Relaxed structures from a DFT study of W(NtBu)2(NMe2)2 adsorbed on α-cristobalite SiO2(101) with 4.9 single silanols per nm²

They can include metastable forms and reference structures, such as a clean host or a free molecule. Learned potentials proposed many of the starting structures, and made any amorphous part.

A slab (C12H46N4O64Si32W), relaxed in r2SCAN+rVV10 with the first 40 atoms held:
159
Lattice="12.8567 0 0 -2.0524 12.6918 0 0 0 32" pbc="T T F"
H 7.08 2.814 5
H 3.353 5.987 5
H -0.375 9.16 5
H 8.755 12.333 5
H 1.73 0.184 5.474
H 10.859 3.357 5.474
H 7.132 6.53 5.474
H 3.405 9.703 5.474
O 5.86 1.102 6.332
O 2.133 4.275 6.332
O 11.262 7.448 6.332
O 7.535 10.621 6.332
Si 6.589 2.542 6.355
Si 2.862 5.715 6.355
Si -0.866 8.888 6.355
Si 8.264 12.061 6.355
Si 2.254 0.294 6.843
O 9.267 0.518 6.773
Si 11.383 3.467 6.843
O 5.539 3.691 6.773
Si 7.656 6.64 6.843
O 1.812 6.864 6.773
Si 3.929 9.813 6.843
O 10.941 10.037 6.773
O 0 2.816 6.898
O 9.129 5.989 6.898
O 5.402 9.162 6.898
O 1.675 12.335 6.898
Si 5.232 0.017 7.345
O 2.383 1.84 7.29
Si 1.505 3.19 7.345
O 11.512 5.013 7.29
Si 10.634 6.363 7.345
O 7.785 8.186 7.29
Si 6.907 9.536 7.345
O 4.058 11.358 7.29
O 7.806 2.577 7.414
O 4.078 5.75 7.414
O 0.351 8.923 7.414
O 9.48 12.096 7.414
Si 1.645 8.064 7.848
Si 9.104 1.717 7.858
O 10.408 2.672 7.864
Si 5.376 4.895 7.856
O 6.683 5.844 7.865
O 2.953 9.013 7.866
Si 10.783 11.239 7.852
O -0.775 12.198 7.862
O 5.258 0.656 8.823
O 1.533 3.827 8.826
O 10.649 7.007 8.823
O 6.958 10.15 8.831
O 1.385 7.492 9.335
O 8.913 1.154 9.364
O 5.166 4.363 9.369
O 10.623 10.669 9.355
O 0.054 2.17 10.232
O 9.222 5.328 10.241
O 1.768 11.659 10.235
Si 4.604 0.387 10.268
Si 0.857 3.577 10.262
Si 9.988 6.759 10.27
O 5.456 8.518 10.257
Si 6.275 9.919 10.271
O 5.275 11.155 10.543
O 3.58 1.591 10.61
O -0.156 4.785 10.6
O 8.964 7.957 10.617
Si 9.366 1.345 10.908
Si 5.63 4.559 10.91
Si 1.908 7.668 10.854
Si 11.086 10.891 10.893
O 3.375 7.02 10.98
O 7.11 3.953 11.118
O 10.849 0.76 11.16
O -0.301 10.288 11.178
O 9.455 2.91 11.309
O 2.062 9.227 11.256
O -1.669 12.46 11.266
O 5.762 0.394 11.392
Si 12.398 1.137 11.376
O 2.013 3.571 11.395
Si 8.656 4.313 11.376
O 5.731 6.109 11.361
O 11.155 6.773 11.388
Si 4.876 7.482 11.367
O 7.421 9.91 11.413
Si 1.261 10.625 11.384
Si 3.341 2.716 11.748
O 4.602 3.725 11.845
Si -0.391 5.903 11.75
O 0.884 6.894 11.84
Si 8.776 9.089 11.769
O 10.014 10.125 11.824
Si 5.023 12.199 11.765
O 8.339 0.534 11.864
O -0.234 1.832 12.84
O 8.827 5.014 12.837
O 4.986 8.15 12.841
O 1.546 11.298 12.844
H 4.806 9.098 12.927
H 9.735 5.142 13.145
H 2.475 11.281 13.129
O 4.702 11.363 13.095
H 0.674 1.797 13.173
O 3.004 1.997 13.173
H 7.005 2.424 13.212
O -0.738 5.169 13.163
O 8.674 8.415 13.238
H 3.349 1.107 13.317
H -0.433 4.261 13.27
H 8.23 7.564 13.3
H 5.299 11.379 14.01
H 9.377 2.517 14.082
H 7.734 10.614 14.192
H 5.738 1.879 14.324
C 6.68 2.419 14.256
H 7.658 12.372 14.39
H 6.518 3.46 14.561
C 7.466 11.417 14.884
N 7.688 1.786 15.096
C 8.948 2.518 15.091
H 6.058 9.206 15.078
N 6.043 11.306 15.236
H 1.269 12.297 15.268
H 8.79 3.563 15.384
H 3.441 1.289 15.828
H 9.661 2.058 15.774
C 5.742 9.979 15.787
H 8.106 11.338 15.77
H 4.67 9.886 15.959
C 3.301 0.254 16.146
W 7.401 0.248 16.24
N 3.623 12.678 16.476
H 2.317 0.166 16.613
H 6.267 9.812 16.735
H 2.192 10.427 16.678
C 2.349 12.54 17.134
C 2.164 11.078 17.553
N 8.362 0.388 17.711
H 4.517 1.799 18.067
H 1.202 10.943 18.052
H 2.96 10.777 18.238
C 4.362 0.76 18.363
H 10.78 1.154 18.521
H 8.594 12.087 18.667
H 3.396 0.681 18.868
C 10.331 0.346 19.101
H 5.148 0.481 19.066
C 8.802 0.46 19.077
H 8.792 2.626 19.08
H 6.423 11.042 19.45
H 7.282 1.896 19.644
C 8.369 1.807 19.664
C 6.129 12.003 19.878
H 5.04 12.07 19.853
H 10.704 0.402 20.125
H 8.711 1.903 20.697
H 6.458 12.035 20.919

A slab (C12H46N4O64Si32W), relaxed in r2SCAN+rVV10 with the first 40 atoms held:
159
Lattice="12.8567 0 0 -2.0524 12.6918 0 0 0 32" pbc="T T F"
H 7.08 2.814 5
H 3.353 5.987 5
H -0.375 9.16 5
H 8.755 12.333 5
H 1.73 0.184 5.474
H 10.859 3.357 5.474
H 7.132 6.53 5.474
H 3.405 9.703 5.474
O 5.86 1.102 6.332
O 2.133 4.275 6.332
O 11.262 7.448 6.332
O 7.535 10.621 6.332
Si 6.589 2.542 6.355
Si 2.862 5.715 6.355
Si -0.866 8.888 6.355
Si 8.264 12.061 6.355
Si 2.254 0.294 6.843
O 9.267 0.518 6.773
Si 11.383 3.467 6.843
O 5.539 3.691 6.773
Si 7.656 6.64 6.843
O 1.812 6.864 6.773
Si 3.929 9.813 6.843
O 10.941 10.037 6.773
O 0 2.816 6.898
O 9.129 5.989 6.898
O 5.402 9.162 6.898
O 1.675 12.335 6.898
Si 5.232 0.017 7.345
O 2.383 1.84 7.29
Si 1.505 3.19 7.345
O 11.512 5.013 7.29
Si 10.634 6.363 7.345
O 7.785 8.186 7.29
Si 6.907 9.536 7.345
O 4.058 11.358 7.29
O 7.806 2.577 7.414
O 4.078 5.75 7.414
O 0.351 8.923 7.414
O 9.48 12.096 7.414
Si 10.776 11.237 7.848
Si 9.109 1.72 7.852
O 10.407 2.679 7.863
Si 5.376 4.891 7.859
O 6.68 5.845 7.864
Si 1.651 8.066 7.854
O 2.954 9.019 7.864
O -0.776 12.19 7.865
O 5.233 0.638 8.841
O 1.517 3.866 8.801
O 10.662 7.004 8.825
O 6.95 10.171 8.822
O 10.543 10.655 9.336
O 8.948 1.152 9.356
O 5.183 4.332 9.369
O 1.462 7.503 9.358
O 0.104 2.174 10.222
Si 0.859 3.608 10.241
O 9.175 5.357 10.229
O 5.464 8.516 10.226
Si 4.59 0.408 10.308
Si 9.977 6.764 10.258
Si 6.258 9.93 10.251
O 1.707 11.707 10.274
O -0.186 4.795 10.58
O 8.967 7.979 10.586
O 5.251 11.149 10.555
O 3.604 1.637 10.669
Si 9.409 1.379 10.893
Si 5.643 4.539 10.911
Si 1.912 7.721 10.899
Si 11.041 10.861 10.861
O -0.358 10.207 11.06
O 10.888 0.797 11.177
O 7.121 3.942 11.162
O 3.387 7.125 11.166
O -1.674 12.426 11.228
O 9.504 2.949 11.264
O 2.04 3.671 11.33
O 5.755 6.109 11.289
O 2.011 9.281 11.298
O 5.771 0.384 11.417
Si 12.451 1.138 11.368
Si 8.668 4.322 11.375
O 11.124 6.769 11.402
Si 4.937 7.495 11.377
O 7.404 9.942 11.394
Si 1.164 10.658 11.387
Si -0.404 5.908 11.736
Si 8.731 9.089 11.742
Si 5.065 12.239 11.744
O 8.351 0.594 11.823
Si 3.315 2.777 11.787
O 0.859 6.913 11.832
O 9.991 10.099 11.838
O 4.61 3.757 11.882
O -0.112 1.814 12.825
O 8.908 5.021 12.834
O 5.17 8.214 12.829
O 1.334 11.417 12.794
H 0.829 1.831 13.085
H 6.085 8.223 13.143
H 4.9 10.502 13.129
O 2.802 2.166 13.184
H 9.82 4.984 13.155
O -0.73 5.168 13.153
O 8.404 8.346 13.157
O 4.961 11.464 13.166
H -0.367 4.283 13.273
H 8.71 7.436 13.252
H 1.37 11.021 13.69
H 3.282 1.62 13.874
H 2.786 9.159 13.854
H 10.474 12.116 13.93
H -1.023 10.988 14.038
H 5.67 1.722 14.25
H 1.162 8.516 14.174
H 3.393 12.661 14.389
C 2.157 8.671 14.599
C -1.737 11.566 14.62
H 2.592 7.692 14.81
C 5.357 0.911 14.922
H 10.487 10.875 15.193
N 3.975 1.128 15.35
H 4.118 3.23 15.325
H 12.36 1.274 15.439
N -1.05 12.499 15.504
N 1.459 10.787 15.557
H 4.076 10.323 15.694
H 6.047 0.901 15.776
C 2.075 9.509 15.876
C 3.831 2.426 16.011
W 0.796 12.342 16.115
C 0.058 0.687 16.179
H 2.792 2.598 16.303
C 3.482 9.768 16.424
H 0.217 8.602 16.518
H 3.988 8.825 16.64
H 12.191 0.107 16.767
H 0.574 1.371 16.852
H 4.46 2.487 16.907
C 1.219 8.782 16.914
H 1.669 7.819 17.168
H 3.425 10.358 17.341
H 1.132 9.381 17.82
N 0.841 12.533 17.859
H 4.118 1.786 19.236
H 5.093 0.308 19.283
H 1.61 1.657 19.334
C 0.901 12.648 19.288
H 0.799 0.091 19.492
H 0.135 10.652 19.644
H 1.903 10.749 19.582
C 4.188 0.785 19.664
C 1.683 0.663 19.777
C 1 11.258 19.921
H 4.27 0.876 20.749
H 1.697 0.767 20.864
H 1.034 11.338 21.01

A slab (C12H46N4O64Si32W), relaxed in r2SCAN+rVV10 with the first 40 atoms held:
159
Lattice="12.8567 0 0 -2.0524 12.6918 0 0 0 32" pbc="T T F"
H 7.08 2.814 5
H 3.353 5.987 5
H -0.375 9.16 5
H 8.755 12.333 5
H 1.73 0.184 5.474
H 10.859 3.357 5.474
H 7.132 6.53 5.474
H 3.405 9.703 5.474
O 5.86 1.102 6.332
O 2.133 4.275 6.332
O 11.262 7.448 6.332
O 7.535 10.621 6.332
Si 6.589 2.542 6.355
Si 2.862 5.715 6.355
Si -0.866 8.888 6.355
Si 8.264 12.061 6.355
Si 2.254 0.294 6.843
O 9.267 0.518 6.773
Si 11.383 3.467 6.843
O 5.539 3.691 6.773
Si 7.656 6.64 6.843
O 1.812 6.864 6.773
Si 3.929 9.813 6.843
O 10.941 10.037 6.773
O 0 2.816 6.898
O 9.129 5.989 6.898
O 5.402 9.162 6.898
O 1.675 12.335 6.898
Si 5.232 0.017 7.345
O 2.383 1.84 7.29
Si 1.505 3.19 7.345
O 11.512 5.013 7.29
Si 10.634 6.363 7.345
O 7.785 8.186 7.29
Si 6.907 9.536 7.345
O 4.058 11.358 7.29
O 7.806 2.577 7.414
O 4.078 5.75 7.414
O 0.351 8.923 7.414
O 9.48 12.096 7.414
Si 9.107 1.721 7.851
O 10.408 2.678 7.862
Si 5.377 4.889 7.852
O 6.678 5.846 7.864
Si 1.651 8.069 7.861
O 2.956 9.018 7.862
Si 10.777 11.238 7.851
O -0.775 12.191 7.864
O 5.267 0.657 8.821
O 1.523 3.838 8.821
O 10.659 7.009 8.821
O 6.92 10.147 8.835
O 5.183 4.284 9.339
O 10.552 10.673 9.347
O 8.936 1.162 9.357
O 1.46 7.55 9.383
O 0.039 2.198 10.239
O 9.128 5.401 10.225
Si 9.955 6.795 10.249
O 1.74 11.695 10.229
Si 4.585 0.415 10.257
Si 0.839 3.606 10.257
Si 6.242 9.985 10.288
O 5.425 8.587 10.353
O 3.554 1.631 10.543
O 5.276 11.252 10.535
O -0.163 4.829 10.583
O 8.964 8.027 10.563
Si 9.383 1.418 10.893
Si 5.628 4.527 10.877
Si 1.898 7.759 10.933
Si 11.044 10.891 10.873
O -0.342 10.273 11.074
O 10.843 0.801 11.195
O 9.51 2.994 11.231
O 7.104 3.94 11.169
O 5.721 6.101 11.193
O 3.358 7.133 11.199
O -1.696 12.46 11.244
O 5.731 0.461 11.395
Si 12.4 1.153 11.384
O 1.996 3.607 11.39
Si 8.647 4.35 11.367
O 11.099 6.78 11.395
Si 4.915 7.482 11.43
O 2 9.312 11.375
O 7.417 10.001 11.405
Si 1.183 10.709 11.399
Si 3.315 2.725 11.71
Si -0.421 5.936 11.739
Si 8.732 9.123 11.737
Si 5.028 12.314 11.737
O 8.305 0.686 11.845
O 4.577 3.734 11.83
O 10.004 10.118 11.847
O 0.826 6.957 11.852
O -0.181 1.831 12.846
O 8.888 5.037 12.831
O 1.313 11.54 12.78
O 5.144 7.998 12.948
H 3.257 1.013 13.149
H 0.746 1.809 13.129
O 2.974 1.94 13.102
H 9.803 5.013 13.144
O -0.761 5.183 13.146
O 8.421 8.353 13.139
O 4.856 11.441 13.065
H 8.685 7.427 13.199
H 6.046 8.227 13.205
H -0.421 4.287 13.256
H 1.776 11.228 13.616
H 4.918 11.725 14.005
H 5.214 2.625 14.154
H 2.078 8.865 14.168
H 6.547 1.47 14.329
H 7.128 12.6 14.324
H 3.723 9.478 14.364
H 6.63 10.137 14.411
C 5.805 2.052 14.873
C 2.758 9.381 14.856
H 0.193 10.147 14.928
N 2.213 10.703 15.187
C 7.275 12.6 15.406
H 6.331 2.763 15.524
C 6.792 10.14 15.489
H 3.279 2.468 15.598
H 8.335 12.429 15.604
N 4.935 1.183 15.662
H 7.844 9.913 15.674
C 0.841 10.591 15.693
H 9.055 0.892 15.793
H 2.867 8.753 15.75
N 5.033 11.776 15.787
H 6.178 9.356 15.937
H 0.437 11.579 15.932
C 6.43 11.508 16.075
W 3.326 12.051 16.192
C 3.896 1.949 16.338
H 0.794 9.97 16.596
H 3.256 1.296 16.93
H 4.339 2.699 17.007
C 6.658 11.519 17.585
H 7.706 11.311 17.811
N 2.956 11.842 17.894
H 6.397 12.495 18
H 6.038 10.761 18.067
H 2.448 9.476 19.015
H 0.669 11.277 19.132
H 4.147 9.888 19.288
C 2.808 11.594 19.3
H 3.178 0.257 19.498
C 3.122 10.12 19.581
C 1.36 11.902 19.7
H 4.801 12.274 19.813
H 5.622 0.854 19.853
C 3.768 12.497 20.081
H 3.005 9.9 20.645
H 1.208 11.713 20.765
H 3.645 12.344 21.156

A slab (C12H46N4O64Si32W), relaxed in r2SCAN+rVV10 with the first 40 atoms held:
159
Lattice="12.8567 0 0 -2.0524 12.6918 0 0 0 32" pbc="T T F"
H 7.08 2.814 5
H 3.353 5.987 5
H -0.375 9.16 5
H 8.755 12.333 5
H 1.73 0.184 5.474
H 10.859 3.357 5.474
H 7.132 6.53 5.474
H 3.405 9.703 5.474
O 5.86 1.102 6.332
O 2.133 4.275 6.332
O 11.262 7.448 6.332
O 7.535 10.621 6.332
Si 6.589 2.542 6.355
Si 2.862 5.715 6.355
Si -0.866 8.888 6.355
Si 8.264 12.061 6.355
Si 2.254 0.294 6.843
O 9.267 0.518 6.773
Si 11.383 3.467 6.843
O 5.539 3.691 6.773
Si 7.656 6.64 6.843
O 1.812 6.864 6.773
Si 3.929 9.813 6.843
O 10.941 10.037 6.773
O 0 2.816 6.898
O 9.129 5.989 6.898
O 5.402 9.162 6.898
O 1.675 12.335 6.898
Si 5.232 0.017 7.345
O 2.383 1.84 7.29
Si 1.505 3.19 7.345
O 11.512 5.013 7.29
Si 10.634 6.363 7.345
O 7.785 8.186 7.29
Si 6.907 9.536 7.345
O 4.058 11.358 7.29
O 7.806 2.577 7.414
O 4.078 5.75 7.414
O 0.351 8.923 7.414
O 9.48 12.096 7.414
Si 1.653 8.068 7.846
Si 9.103 1.718 7.854
O 10.409 2.671 7.866
Si 5.378 4.893 7.852
O 6.681 5.847 7.864
O 2.954 9.023 7.863
Si 10.779 11.235 7.856
O -0.776 12.192 7.864
O 5.258 0.658 8.824
O 1.486 3.812 8.838
O 10.667 7 8.823
O 6.94 10.19 8.816
O 1.477 7.494 9.342
O 8.882 1.156 9.352
O 5.182 4.332 9.354
O 10.595 10.641 9.35
O 5.536 8.479 10.217
O 1.729 11.694 10.227
Si 4.585 0.408 10.263
O 0.106 2.155 10.341
Si 0.87 3.583 10.315
O 9.276 5.295 10.256
Si 10.026 6.732 10.273
Si 6.281 9.916 10.255
O 3.577 1.614 10.612
O 8.967 7.911 10.6
O 5.236 11.096 10.601
O -0.145 4.782 10.693
Si 9.385 1.316 10.885
Si 5.69 4.515 10.881
Si 1.976 7.724 10.863
Si 11.07 10.832 10.889
O 10.852 0.677 11.053
O 7.169 3.908 11.074
O 3.445 7.106 11.104
O -0.307 10.232 11.134
O 2.104 9.29 11.236
O 9.517 2.87 11.316
O 5.805 6.074 11.299
O -1.683 12.393 11.271
O 5.747 0.401 11.39
Si 12.378 1.071 11.402
O 2.075 3.625 11.393
Si 8.709 4.264 11.377
O 11.19 6.794 11.389
Si 4.99 7.465 11.365
O 7.45 9.949 11.372
Si 1.234 10.644 11.362
Si 8.743 9.046 11.733
Si 5.011 12.222 11.745
O 8.339 0.519 11.833
Si 3.374 2.739 11.763
O 4.668 3.708 11.836
Si -0.334 5.952 11.8
O 0.926 6.97 11.821
O 10.035 10.015 11.838
O 8.874 4.973 12.841
O 5.202 8.187 12.816
O 1.45 11.319 12.833
O 12.435 1.65 12.911
O 8.348 8.311 13.138
O 3.056 2.032 13.192
H 8.632 7.394 13.235
H 6.11 8.16 13.155
H 2.363 11.308 13.156
O 4.66 11.489 13.159
H 3.308 1.109 13.297
H 0.427 1.925 13.272
H 9.693 4.779 13.316
O -0.545 5.3 13.256
H 4.98 10.586 13.27
H -0.204 8.631 13.714
H 4.146 5.327 13.811
H 2.423 4.907 13.905
H 2.919 6.604 13.861
H -0.433 5.915 14.029
H 10.612 7.632 14.136
C 3.184 5.616 14.238
H 11.118 3.565 14.512
H 1.234 8.236 14.68
C 0.161 8.421 14.727
H 0.635 2.986 15.185
C 10.881 7.415 15.177
H 10.407 2.166 15.323
N -0.529 7.255 15.278
H -0.015 9.321 15.33
C 10.731 3.199 15.464
H 10.375 6.503 15.498
H -0.05 1.469 15.82
H 9.868 3.796 15.77
C 3.263 5.631 15.767
H 5.285 6.415 15.831
H 10.514 8.252 15.785
H 2.939 3.497 15.921
H 4.641 3.971 15.937
H 4.025 7.66 15.862
C 0.21 2.501 16.067
C 4.297 6.667 16.224
C 3.643 4.243 16.287
N 1.975 6.021 16.277
C 11.832 3.278 16.531
N -0.681 4.661 16.733
W 0.279 6.146 16.728
H 0.97 2.5 16.85
H 4.353 6.694 17.314
H 3.636 4.23 17.378
H 11.06 1.65 17.74
C 11.32 2.704 17.857
H 10.434 3.246 18.19
H 1.972 8.009 18.337
N 0.15 6.975 18.494
H 12.089 2.791 18.627
H 11.207 6.031 19.022
C 1.181 7.828 19.063
H 0.759 8.794 19.366
C -0.906 6.698 19.454
H 11.453 7.626 19.762
H 1.623 7.362 19.954
H -0.495 6.226 20.357

The free adsorbate (C12H30N4W), relaxed in r2SCAN+rVV10:
47
C12H30N4W
W -0.258 0.464 -0.547
C 0.963 1.647 3.015
C -0.266 0.829 2.6
C -1.533 1.452 3.198
C -0.118 -0.616 3.084
N -0.376 0.862 1.169
H 0.869 2.677 2.667
H 1.865 1.218 2.575
H 1.072 1.656 4.102
H -2.413 0.882 2.895
H -1.481 1.459 4.289
H -1.65 2.479 2.848
H 0.78 -1.064 2.655
H -0.98 -1.208 2.772
H -0.041 -0.654 4.173
C 0.134 -3.312 0.021
C 1.017 -2.415 -0.853
C 2.41 -2.278 -0.228
C 1.136 -3.014 -2.26
N 0.418 -1.114 -0.961
H 0.044 -2.889 1.022
H -0.866 -3.389 -0.409
H 0.56 -4.315 0.099
H 3.034 -1.624 -0.839
H 2.332 -1.843 0.77
H 2.896 -3.253 -0.149
H 0.149 -3.102 -2.718
H 1.59 -4.006 -2.219
H 1.753 -2.375 -2.893
C -2.511 -0.192 -2.452
N -2.082 0.538 -1.274
C -3.159 1.328 -0.708
H -2.839 0.494 -3.244
H -1.699 -0.803 -2.842
H -3.359 -0.85 -2.214
H -3.51 2.085 -1.422
H -2.827 1.834 0.196
H -4.018 0.69 -0.455
C 1.006 3.177 -0.899
N 0.921 1.806 -1.366
C 1.804 1.567 -2.492
H 0.365 3.328 -0.032
H 0.698 3.881 -1.684
H 2.038 3.429 -0.616
H 1.754 0.526 -2.802
H 2.844 1.804 -2.226
H 1.533 2.2 -3.348
